Relaxed structures from a DFT study of Cl on O's site in a stack of amorphous SiO2 between TaN(001) electrodes with 4.0 more O per nm²

They can include metastable forms and reference structures, such as a clean host or a free molecule. Learned potentials proposed many of the starting structures, and made any amorphous part.

A periodic cell (ClN65O103Si47Ta65), relaxed in r2SCAN:
281
Lattice="11.2093 0 0 0 11.2093 0 0.1542 0.5646 28.8184" pbc="T T T"
N 8.603 2.339 0.038
Ta 10.749 2.897 0.009
N 1.698 3.228 0.036
Ta 9.887 7.277 0.024
N 0.876 7.582 0.017
N 11.205 0.716 0.051
N 6 4.17 0.051
N 10.261 5.045 0.125
N 3.357 5.937 0.076
N 7.693 6.804 0.084
Ta 7.194 8.932 0.092
Ta 9.088 0.191 0.215
Ta 2.223 1.032 0.181
N 8.149 4.686 1.603
Ta 5.185 8.578 2.023
Ta 2.593 10.236 2.047
Ta 4.155 1.674 2.123
N 6.409 1.989 2.091
N 4.016 3.889 2.074
N 1.103 5.272 2.066
N 5.502 6.35 2.109
Ta 9.542 9.468 2.121
N 10.812 2.841 2.172
Ta 1.88 3.237 2.213
Ta 3.226 5.928 2.215
N 9.901 7.242 2.19
Ta 0.952 7.473 2.238
N 3.034 8.087 2.178
Ta 6.768 10.899 2.168
N 8.821 0.427 2.268
Ta 11.038 0.591 2.25
N 1.972 1.095 2.33
Ta 8.554 2.627 2.266
Ta 6.169 4.212 2.275
Ta 10.152 4.992 2.286
Ta 7.735 6.644 2.306
N 7.427 8.807 2.253
N 0.525 9.693 2.265
N 4.658 10.743 2.283
Ta 1.313 5.566 4.231
N 5.031 8.391 4.246
N 4.427 1.508 4.306
Ta 6.475 2.186 4.263
Ta 10.604 2.909 4.274
Ta 3.785 3.642 4.251
Ta 5.703 6.321 4.264
Ta 9.827 7.01 4.311
N 2.557 10.219 4.312
N 6.913 11.175 4.329
Ta 9.14 0.205 4.418
N 0.081 0.871 4.385
N 1.577 3.374 4.417
Ta 8.15 4.606 4.38
N 3.535 5.835 4.418
N 0.688 7.714 4.397
N 9.393 9.213 4.351
N 8.571 2.378 4.508
Ta 2.899 7.972 4.534
Ta 7.179 8.944 4.476
Ta 0.314 9.88 4.5
Ta 4.766 10.538 4.505
Ta 2.245 1.256 4.555
N 5.936 4.226 4.568
N 10.372 4.981 4.612
N 7.745 6.789 4.604
N 8.88 0.411 6.535
Ta 11.083 0.558 6.546
Ta 4.119 1.65 6.51
N 6.338 1.935 6.488
N 1.264 5.339 6.519
Ta 5.295 8.61 6.497
Ta 2.464 10.133 6.535
Ta 6.794 10.932 6.525
Ta 1.822 3.179 6.6
N 3.863 3.841 6.562
N 8.195 4.569 6.557
Ta 3.292 6.005 6.596
N 9.993 7.196 6.576
Ta 1.011 7.533 6.561
N 7.451 8.747 6.65
Ta 9.454 9.462 6.578
N 1.988 1.014 6.715
N 10.763 2.787 6.694
N 5.578 6.364 6.682
N 3.172 8.134 6.695
N 0.378 9.607 6.711
N 4.59 10.719 6.671
Ta 8.5 2.515 6.759
Ta 5.976 4.172 6.809
Ta 10.395 4.971 6.846
Ta 7.854 6.626 6.845
Ta 6.493 2.175 8.637
N 11.159 0.655 8.738
N 4.267 1.626 8.654
Ta 1.117 5.323 8.732
N 3.373 5.874 8.714
Ta 9.804 7.104 8.742
N 5.139 8.485 8.681
N 2.536 10.215 8.724
N 6.814 11.156 8.7
Ta 8.983 11.345 8.733
N 1.766 3.267 8.816
Ta 8.171 4.6 8.77
N 0.831 7.529 8.752
Ta 2.885 8.08 8.822
Ta 7.254 8.968 8.848
N 9.454 9.226 8.755
Ta 4.789 10.583 8.796
Ta 2.106 1.2 8.879
N 8.659 2.405 8.922
Ta 4.064 3.8 8.905
Ta 0.419 9.735 8.882
Ta 10.748 2.893 9.003
Ta 5.595 6.312 8.952
N 7.667 6.786 9.042
N 6.141 4.256 9.108
N 10.218 5 9.146
O 8.784 11.281 10.621
O 3.13 8.235 10.712
O 7.097 8.986 10.745
O 4.599 10.808 10.708
O 2.416 1.061 10.765
O 0.228 9.485 10.785
O 4.149 3.693 10.858
O 5.176 6.616 10.854
O 11.015 2.422 10.951
Cl 0.946 5.456 11.393
O 9.545 7.628 11.404
Si 3.628 0.474 11.666
O 6.724 3.13 11.703
O 9.141 3.816 11.722
Si 4.229 7.612 11.718
Si 5.107 3.109 12.01
Si 10.529 8.892 11.96
Si 10.081 2.591 12.248
O 7.593 5.692 12.197
Si 8.611 11.158 12.195
Si 6.676 9.147 12.292
O 4.542 1.633 12.355
Si 7.78 4.106 12.541
O 5.13 8.716 12.511
Si 8.549 6.937 12.587
O 9.067 1.389 12.723
O 9.652 10.02 12.692
O 7.129 10.667 12.696
O 3.29 6.879 12.835
O 2.934 10.779 12.826
Si 2.115 5.834 13.083
O 7.588 8.1 13.147
O 0.194 8.276 13.169
O 5.25 4.062 13.313
O 2.765 4.462 13.542
O 9.605 6.445 13.715
O 10.575 2.996 13.772
O 8.13 3.847 14.125
O 1.036 6.137 14.218
Si 10.983 7.129 14.236
Si 4.133 4.428 14.397
Si 2.498 10.845 14.352
O 1.063 0.393 14.773
Si 9.409 3.145 14.925
O 4.696 5.716 15.199
O 1.991 9.483 15.182
O 3.697 11.496 15.247
O 3.852 3.249 15.435
O 8.785 1.807 15.649
O 10.766 7.55 15.748
O 6.232 2.263 15.922
Si 0.973 10.514 16.027
O 10.078 3.951 16.189
O 10.746 9.981 16.537
Si 7.514 1.569 16.619
Si 4.902 2.872 16.595
Si 4.921 5.756 16.82
O 8.505 8.26 16.874
Si 10.119 8.484 16.878
O 7.133 11.211 16.855
Si 3.546 11.531 16.877
O 6.097 6.834 17.137
O 1.971 11.152 17.191
O 5.331 4.255 17.342
O 4.103 1.753 17.439
O 3.424 6.008 17.394
O 4.568 10.461 17.519
Si 10.831 3.665 17.611
O 1.04 4.507 17.638
O 11.012 2.03 17.8
Si 7.243 7.787 17.821
Si 6.11 10.613 17.995
O 7.678 2.257 18.104
Si 2.267 5.363 18.335
O 10.707 8.055 18.294
O 6.553 9.125 18.367
O 9.931 4.155 18.883
Si 0.526 1.319 19.087
O 2 1.941 19.051
O 1.665 6.675 19.05
O 7.853 7.013 19.088
O 6.217 0.422 19.25
O 3.043 4.349 19.343
O 0.558 10.932 19.403
Si 0.308 7.401 19.521
Si 7.24 1.659 19.555
Si 2.777 2.919 20.05
O 8.585 1.083 20.244
O 10.619 6.275 20.192
Si 9.84 4.889 20.33
O 11.038 1.889 20.426
O 4.083 2.05 20.385
O 6.482 2.694 20.582
O 0.622 8.572 20.562
Si 7.923 6.802 20.688
O 8.321 5.241 20.814
Si 0.518 10.148 20.844
O 7.772 10.048 21.136
O 1.861 3.228 21.361
Si 8.848 11.229 21.432
Si 5.235 2.102 21.501
O 6.643 7.555 21.452
O 8.972 7.77 21.539
O 10.324 10.584 21.534
Si 0.305 2.849 21.611
O 10.525 4.107 21.556
O 1.782 10.43 21.841
Si 7.706 8.703 22.023
O 5.996 0.863 22.239
O 4.328 2.642 22.772
O 8.528 0.721 22.868
O 0.144 2.058 22.988
Si 2.312 10.27 23.378
Si 7.067 1.051 23.462
O 7.648 9.258 23.528
O 3.562 11.324 23.557
O 2.83 8.81 23.891
Si 3.734 1.694 23.986
O 7.063 2.551 24.09
O 0.995 10.531 24.273
Si 0.716 2.271 24.472
O 2.275 1.938 24.584
O 0.805 3.856 24.745
O 6.577 11.313 24.655
O 8.575 7.55 24.919
O 5.746 4.61 25.019
O 3.951 6.641 24.961
O 5.134 9.054 25.011
Si 8.393 9.146 24.971
Si 3.728 8.251 25.133
O 9.689 10.106 25.052
O 4.721 2.088 25.2
O 10.462 5.761 25.153
Si 6.048 3.03 25.276
O 11.025 1.285 25.413
Si 11.107 10.849 25.398
Si 5.949 10.261 25.691
Si 0.279 4.788 25.925
Si 4.821 5.624 25.891
Si 9.352 6.603 25.932
O 7.373 9.549 26.247
O 3.122 8.53 26.634
O 8.398 5.536 26.684
O 6.671 2.767 26.757
O 1.265 5.714 26.826
O 0.386 10.371 26.844
O 5.09 11.021 26.791
O 10.806 3.706 26.941
O 3.982 4.609 26.854
O 5.684 6.618 26.854
O 10.046 7.644 26.952
Ta 8.252 4.902 28.471
Ta 3.185 8.699 28.551
N 5.302 8.95 28.577
N 2.666 10.725 28.619
N 4.461 2.095 28.7
Ta 6.529 2.569 28.672
Ta 1.392 6.002 28.74
Ta 5.805 6.922 28.741
N 9.485 9.899 28.707
Ta 4.88 11.075 28.743
Ta 3.949 4.266 28.758
Ta 0.458 10.264 28.77
N 7.035 11.691 28.781

A periodic cell (N65O104Si47Ta65), relaxed in r2SCAN:
281
Lattice="11.2093 0 0 0 11.2093 0 0.1542 0.5646 28.8184" pbc="T T T"
Ta 10.766 2.912 0.035
Ta 9.903 7.296 0.045
N 0.889 7.593 0.047
N 0.017 0.727 0.067
N 8.615 2.357 0.064
N 1.715 3.244 0.062
N 6.016 4.185 0.076
N 10.282 5.063 0.15
N 3.364 5.956 0.1
N 7.703 6.816 0.112
Ta 7.204 8.943 0.113
Ta 9.106 0.208 0.236
Ta 2.23 1.04 0.204
N 8.181 4.7 1.634
Ta 5.183 8.588 2.03
N 6.424 2.012 2.108
N 4.036 3.904 2.096
N 1.128 5.294 2.09
N 5.517 6.367 2.135
Ta 9.552 9.485 2.141
Ta 2.614 10.261 2.071
Ta 4.169 1.698 2.157
N 10.826 2.863 2.196
Ta 1.89 3.257 2.236
Ta 3.242 5.937 2.245
N 9.913 7.263 2.216
N 3.037 8.102 2.2
Ta 6.791 10.925 2.189
N 8.841 0.444 2.303
Ta 11.052 0.611 2.267
Ta 8.569 2.64 2.295
Ta 6.197 4.236 2.298
Ta 10.184 5.018 2.313
Ta 7.752 6.66 2.332
Ta 0.961 7.493 2.273
N 7.428 8.822 2.271
N 0.536 9.713 2.288
N 4.682 10.764 2.295
N 1.988 1.114 2.356
N 4.435 1.529 4.331
Ta 6.493 2.211 4.284
Ta 10.613 2.952 4.293
Ta 3.792 3.663 4.271
Ta 1.316 5.582 4.277
Ta 5.72 6.343 4.298
Ta 9.831 7.03 4.336
N 5.038 8.405 4.256
N 2.572 10.242 4.337
N 6.926 11.211 4.344
N 0.076 0.903 4.403
Ta 8.175 4.632 4.421
N 3.546 5.859 4.442
N 0.685 7.733 4.428
N 9.405 9.226 4.372
Ta 9.148 0.214 4.477
N 8.59 2.397 4.542
N 1.581 3.406 4.454
Ta 7.19 8.976 4.489
Ta 0.328 9.902 4.532
Ta 4.784 10.552 4.514
Ta 2.241 1.29 4.585
N 5.943 4.248 4.577
N 7.753 6.818 4.633
Ta 2.901 7.992 4.555
N 10.382 5.011 4.687
Ta 4.127 1.677 6.525
N 6.338 1.946 6.495
Ta 5.311 8.627 6.503
Ta 6.819 10.962 6.535
N 8.913 0.439 6.59
Ta 11.114 0.596 6.571
Ta 1.821 3.213 6.635
N 3.866 3.861 6.562
N 8.189 4.609 6.593
Ta 3.291 6.018 6.619
N 9.995 7.209 6.639
Ta 1.017 7.57 6.582
Ta 9.454 9.479 6.596
Ta 2.452 10.143 6.557
N 2.014 1.04 6.736
N 10.774 2.821 6.748
N 1.264 5.394 6.681
N 5.587 6.383 6.696
N 3.187 8.148 6.703
N 7.454 8.785 6.691
N 4.605 10.735 6.669
Ta 8.478 2.547 6.79
Ta 5.979 4.18 6.82
N 0.371 9.639 6.777
Ta 10.402 4.986 6.945
Ta 7.847 6.662 6.881
N 4.294 1.648 8.664
Ta 6.513 2.226 8.658
N 5.174 8.526 8.68
N 2.532 10.242 8.741
N 6.826 11.163 8.691
Ta 9.004 0.18 8.774
N 11.175 0.696 8.77
Ta 8.29 4.643 8.82
N 3.413 5.913 8.751
Ta 9.848 7.145 8.796
N 0.876 7.565 8.772
Ta 2.926 8.104 8.835
N 9.467 9.273 8.784
Ta 4.791 10.621 8.802
Ta 2.167 1.23 8.887
N 8.692 2.441 8.934
N 1.797 3.319 8.857
Ta 4.074 3.837 8.898
Ta 7.286 8.966 8.901
Ta 10.782 2.953 9.048
Ta 5.633 6.347 8.974
Ta 0.415 9.806 8.956
N 6.201 4.312 9.089
Ta 1.185 5.356 9.082
N 7.72 6.818 9.1
N 10.293 5.08 9.292
O 8.739 11.324 10.642
O 3.167 8.312 10.7
O 4.624 10.844 10.708
O 2.44 1.097 10.775
O 4.204 3.69 10.832
O 5.209 6.672 10.848
O 7.057 9.031 10.777
O 0.205 9.513 10.841
O 11.007 2.459 10.994
O 1.485 5.473 11.029
O 9.52 7.688 11.46
Si 3.646 0.498 11.677
O 6.736 3.165 11.745
O 9.143 3.894 11.747
Si 4.202 7.604 11.726
Si 5.117 3.133 12.033
Si 10.491 8.951 12.036
O 7.547 5.748 12.195
Si 8.554 11.223 12.223
Si 10.06 2.649 12.277
Si 6.608 9.197 12.323
O 4.557 1.65 12.372
Si 2.02 5.657 12.548
O 5.074 8.72 12.545
Si 7.772 4.172 12.565
Si 8.482 7 12.616
O 9.006 1.464 12.719
O 3.214 6.765 12.685
O 9.603 10.098 12.716
O 7.067 10.724 12.706
O 2.937 10.757 12.784
O 7.526 8.163 13.173
O 5.199 4.111 13.314
O 2.683 4.373 13.278
O 0.118 8.358 13.275
O 0.821 5.938 13.591
O 10.552 3.023 13.804
O 9.481 6.516 13.777
O 8.123 3.93 14.148
Si 10.988 7.01 14.122
Si 3.949 4.453 14.274
Si 2.515 10.749 14.316
O 1.033 11.392 14.753
Si 9.387 3.206 14.951
O 4.447 5.75 15.118
O 2.132 9.35 15.145
O 3.683 11.474 15.19
O 3.717 3.249 15.317
O 8.739 1.868 15.635
O 10.992 7.221 15.714
O 6.148 2.239 15.803
Si 1.044 10.293 16.003
O 10.062 3.987 16.226
Si 4.801 2.856 16.446
Si 7.435 1.601 16.547
O 10.865 9.655 16.52
Si 4.838 5.751 16.706
O 8.615 7.976 16.762
Si 10.244 8.146 16.814
O 7.127 11.227 16.752
Si 3.545 11.475 16.821
O 6.077 6.784 16.976
O 5.258 4.239 17.173
O 1.995 11.016 17.156
O 4.052 1.732 17.343
O 3.41 6.024 17.429
O 4.597 10.418 17.438
Si 10.814 3.677 17.645
O 1.042 4.487 17.682
Si 7.271 7.67 17.674
O 10.954 2.034 17.81
Si 6.146 10.562 17.883
O 7.557 2.272 18.047
O 6.668 9.077 18.156
O 10.727 7.694 18.265
Si 2.304 5.305 18.373
O 9.929 4.171 18.928
O 1.96 1.876 19.004
O 7.752 6.916 19.015
Si 0.477 1.281 19.065
O 1.732 6.557 19.209
O 6.221 11.543 19.174
O 3.127 4.231 19.281
O 0.503 10.889 19.351
Si 7.165 1.628 19.491
Si 0.335 7.262 19.585
Si 2.751 2.838 20.007
O 8.53 1.102 20.192
O 11.021 1.812 20.436
O 3.988 1.897 20.421
Si 9.819 4.846 20.406
O 10.704 6.175 20.39
O 6.375 2.637 20.523
O 0.575 8.547 20.501
Si 7.871 6.798 20.618
O 8.298 5.252 20.827
Si 0.462 10.115 20.8
O 7.697 10.08 21.115
O 1.8 3.253 21.268
O 6.616 7.552 21.423
O 8.941 7.811 21.386
Si 8.802 11.245 21.379
Si 5.169 2.057 21.497
O 10.261 10.556 21.476
Si 0.284 2.79 21.606
O 10.404 3.965 21.622
O 1.713 10.386 21.824
Si 7.688 8.711 21.961
O 5.964 0.869 22.274
O 8.518 0.747 22.82
O 4.28 2.652 22.762
O 0.255 1.984 22.986
Si 2.272 10.264 23.354
Si 7.072 1.065 23.458
O 7.678 9.226 23.486
O 3.499 11.348 23.514
O 2.819 8.819 23.89
Si 3.715 1.699 23.99
O 7.083 2.56 24.1
O 0.979 10.527 24.28
Si 0.736 2.253 24.492
O 2.297 1.951 24.692
O 0.771 3.846 24.734
O 6.625 11.305 24.654
O 8.588 7.543 24.926
Si 8.39 9.138 24.946
O 5.743 4.612 25.032
O 3.963 6.659 24.978
O 5.122 9.089 25.002
Si 3.727 8.271 25.131
O 9.68 10.105 25.051
O 4.75 2.066 25.176
O 10.476 5.771 25.177
Si 6.056 3.032 25.277
O 11.013 1.283 25.42
Si 11.093 10.847 25.404
Si 5.965 10.272 25.692
Si 0.283 4.78 25.931
Si 4.831 5.637 25.906
Si 9.365 6.614 25.953
O 7.374 9.529 26.231
O 3.127 8.544 26.64
O 8.416 5.545 26.713
O 6.663 2.774 26.769
O 1.278 5.703 26.836
O 5.121 11.036 26.802
O 3.993 4.626 26.877
O 5.697 6.626 26.872
O 0.379 10.377 26.856
O 10.821 3.708 26.963
O 10.054 7.656 26.974
Ta 8.261 4.919 28.5
Ta 3.198 8.707 28.555
N 5.315 8.961 28.578
N 2.677 10.729 28.647
N 4.47 2.11 28.733
Ta 6.538 2.581 28.682
Ta 1.399 6.003 28.742
N 9.49 9.915 28.726
Ta 3.96 4.291 28.782
Ta 5.813 6.94 28.76
Ta 0.46 10.279 28.781
Ta 4.9 11.082 28.757
N 7.05 11.707 28.801
